Relaxed structures: Pmmn CuTe(001) on R3m GeTe(11-20)

8 cells of CuTe(001) on 4 of GeTe(11-20), with [120] along [1-10-1]; the film is strained by +1.4% and +0.4% in the plane and −1.4% along its normal. The learned potential PET-MAD placed the film on the substrate, for up to three pairs of terminations. DFT then relaxed up to 6 Å on each side of the interface, with the rest of the substrate held and the rest of the film rigid, and the same atoms of each slab alone.

The interface (32 Cu, 44 Ge and 76 Te atoms), relaxed in r2SCAN+rVV10:
152
Lattice="-8.639 0 0 3.7575 -12.0039 0 0 0 48" pbc="T T F"
Te -5.096 -9.243 6.601
Te -0.777 -9.243 6.601
Te -4.815 -3.241 6.601
Te -0.496 -3.241 6.601
Ge -0.862 -11.936 6.871
Ge 3.458 -11.936 6.871
Ge -4.9 -5.934 6.871
Ge -0.581 -5.934 6.871
Ge -2.802 -9.067 8.482
Ge 1.518 -9.067 8.482
Ge -6.84 -3.065 8.482
Ge -2.521 -3.065 8.482
Te -2.798 -6.221 8.675
Te 1.522 -6.221 8.675
Te -6.836 -0.219 8.675
Te -2.517 -0.219 8.675
Ge -0.649 -11.926 10.947
Ge 3.671 -11.926 10.947
Te -5.059 -9.209 10.868
Te -0.74 -9.209 10.868
Ge -4.687 -5.924 10.947
Ge -0.368 -5.924 10.947
Te -4.778 -3.207 10.868
Te -0.459 -3.207 10.868
Ge -2.6 -9.016 12.931
Ge 1.72 -9.016 12.931
Te -2.748 -6.209 12.931
Te 1.571 -6.209 12.931
Ge -6.638 -3.014 12.931
Ge -2.319 -3.014 12.931
Te -6.787 -0.207 12.931
Te -2.467 -0.207 12.931
Te -5.049 -9.21 15.02
Te -0.729 -9.21 15.02
Ge -4.619 -6.015 15.02
Ge -0.3 -6.015 15.02
Te -4.768 -3.208 15.02
Te -0.448 -3.208 15.02
Ge -4.338 -0.013 15.02
Ge -0.019 -0.013 15.02
Ge -2.6 -9.016 17.108
Ge 1.72 -9.016 17.108
Te -2.748 -6.209 17.108
Te 1.571 -6.209 17.108
Ge -6.638 -3.014 17.108
Ge -2.319 -3.014 17.108
Te -6.787 -0.207 17.108
Te -2.467 -0.207 17.108
Te -5.049 -9.21 19.196
Te -0.729 -9.21 19.196
Ge -4.619 -6.015 19.196
Ge -0.3 -6.015 19.196
Te -4.768 -3.208 19.196
Te -0.448 -3.208 19.196
Ge -4.338 -0.013 19.196
Ge -0.019 -0.013 19.196
Ge -2.6 -9.016 21.285
Ge 1.72 -9.016 21.285
Te -2.748 -6.209 21.285
Te 1.571 -6.209 21.285
Ge -6.638 -3.014 21.285
Ge -2.319 -3.014 21.285
Te -6.787 -0.207 21.285
Te -2.467 -0.207 21.285
Ge -0.663 -11.927 23.26
Ge 3.65 -11.929 23.262
Te -5.083 -9.21 23.333
Te -0.764 -9.211 23.333
Ge -4.698 -5.915 23.273
Ge -0.37 -5.915 23.272
Te -4.782 -3.205 23.354
Te -0.461 -3.207 23.351
Ge -2.826 -9.035 25.533
Ge 1.519 -9.04 25.536
Te -2.835 -6.176 25.515
Te 1.521 -6.182 25.529
Te -6.856 -0.178 25.515
Te -2.521 -0.18 25.499
Ge -6.803 -3.035 25.62
Ge -2.493 -3.038 25.616
Ge -0.875 -11.851 27.311
Ge 3.443 -11.856 27.342
Te -5.156 -9.198 27.421
Te -0.842 -9.187 27.384
Ge -4.895 -5.852 27.371
Ge -0.587 -5.887 27.352
Te -4.787 -3.178 27.498
Te -0.481 -3.227 27.496
Te -3.006 -4.967 30.735
Te -4.156 -7.97 30.847
Te 0.744 -6.482 30.756
Te -6.812 -3.482 30.758
Te -1.938 -1.977 30.792
Te -5.617 -0.486 30.838
Te 3.121 -10.989 30.911
Te -0.489 -9.489 30.952
Cu -1.121 -5.66 32.393
Cu -4.901 -4.224 32.37
Cu -0.052 -2.796 32.409
Cu -6.036 -7.156 32.453
Cu -3.781 -1.315 32.489
Cu -3.679 -11.778 32.55
Cu 1.325 -10.225 32.622
Cu -2.348 -8.688 32.559
Cu -1.192 -11.03 33.002
Cu -4.831 -9.424 32.991
Cu 0.136 -7.872 32.995
Cu -3.576 -6.39 32.953
Cu 1.307 -4.943 32.963
Cu -2.475 -3.515 32.98
Cu -6.236 -2.084 32.975
Cu -1.296 -0.581 32.974
Te 0.648 -11.791 34.644
Te -3.017 -10.238 34.642
Te 1.969 -8.663 34.646
Te -1.74 -7.154 34.631
Te -5.46 -5.691 34.617
Te -0.582 -4.238 34.629
Te -4.35 -2.777 34.637
Te -8.073 -1.289 34.629
Te 3.153 -10.98 37.941
Te -0.557 -9.479 37.941
Te -4.266 -7.979 37.941
Te 0.664 -6.479 37.941
Te -3.046 -4.978 37.941
Te -6.755 -3.478 37.941
Te -1.825 -1.977 37.941
Te -5.534 -0.476 37.941
Cu -3.624 -11.721 39.588
Cu 1.305 -10.22 39.588
Cu -2.404 -8.72 39.588
Cu -6.113 -7.219 39.588
Cu -1.183 -5.719 39.588
Cu -4.893 -4.218 39.588
Cu 0.037 -2.718 39.588
Cu -3.672 -1.217 39.588
Cu -1.165 -10.977 40.081
Cu -4.874 -9.476 40.081
Cu 0.055 -7.976 40.081
Cu -3.654 -6.475 40.081
Cu 1.276 -4.975 40.081
Cu -2.433 -3.474 40.081
Cu -6.143 -1.974 40.081
Cu -1.213 -0.473 40.081
Te 0.683 -11.732 41.737
Te -3.026 -10.232 41.737
Te 1.904 -8.731 41.737
Te -1.806 -7.23 41.737
Te -5.515 -5.73 41.737
Te -0.585 -4.23 41.737
Te -4.295 -2.729 41.737
Te -8.004 -1.229 41.737

The strained slab of Pmmn CuTe(001) alone (32 Cu and 32 Te atoms), relaxed in r2SCAN+rVV10:
64
Lattice="-8.639 0 0 3.7575 -12.0039 0 0 0 24" pbc="T T F"
Te 3.159 -10.983 6.528
Te -0.551 -9.482 6.528
Te -4.26 -7.982 6.528
Te 0.67 -6.481 6.528
Te -3.04 -4.981 6.528
Te -6.749 -3.48 6.528
Te -1.819 -1.98 6.528
Te -5.529 -0.479 6.528
Cu -3.626 -11.732 8.192
Cu 1.304 -10.232 8.192
Cu -2.405 -8.731 8.192
Cu -6.114 -7.231 8.192
Cu -1.185 -5.73 8.192
Cu -4.894 -4.23 8.192
Cu 0.036 -2.729 8.192
Cu -3.674 -1.229 8.192
Cu -1.161 -10.982 8.685
Cu -4.87 -9.482 8.685
Cu 0.06 -7.981 8.685
Cu -3.65 -6.481 8.685
Cu 1.28 -4.98 8.685
Cu -2.429 -3.48 8.685
Cu -6.139 -1.979 8.685
Cu -1.209 -0.479 8.685
Te 0.694 -11.733 10.338
Te -3.016 -10.232 10.338
Te 1.914 -8.732 10.338
Te -1.795 -7.231 10.338
Te -5.505 -5.731 10.338
Te -0.575 -4.23 10.338
Te -4.284 -2.73 10.338
Te -7.994 -1.229 10.338
Te 3.146 -10.983 13.53
Te -0.563 -9.482 13.53
Te -4.273 -7.982 13.53
Te 0.657 -6.481 13.53
Te -3.052 -4.981 13.53
Te -6.762 -3.481 13.53
Te -1.832 -1.98 13.53
Te -5.541 -0.479 13.53
Cu -3.631 -11.724 15.177
Cu 1.299 -10.223 15.177
Cu -2.41 -8.723 15.177
Cu -6.12 -7.222 15.177
Cu -1.19 -5.722 15.177
Cu -4.899 -4.221 15.177
Cu 0.03 -2.721 15.177
Cu -3.679 -1.22 15.177
Cu -1.172 -10.98 15.669
Cu -4.881 -9.479 15.669
Cu 0.049 -7.979 15.669
Cu -3.661 -6.478 15.669
Cu 1.269 -4.978 15.669
Cu -2.44 -3.477 15.669
Cu -6.149 -1.977 15.669
Cu -1.22 -0.476 15.669
Te 0.676 -11.735 17.326
Te -3.033 -10.235 17.326
Te 1.897 -8.734 17.326
Te -1.812 -7.233 17.326
Te -5.522 -5.733 17.326
Te -0.592 -4.233 17.326
Te -4.301 -2.732 17.326
Te -8.011 -1.232 17.326
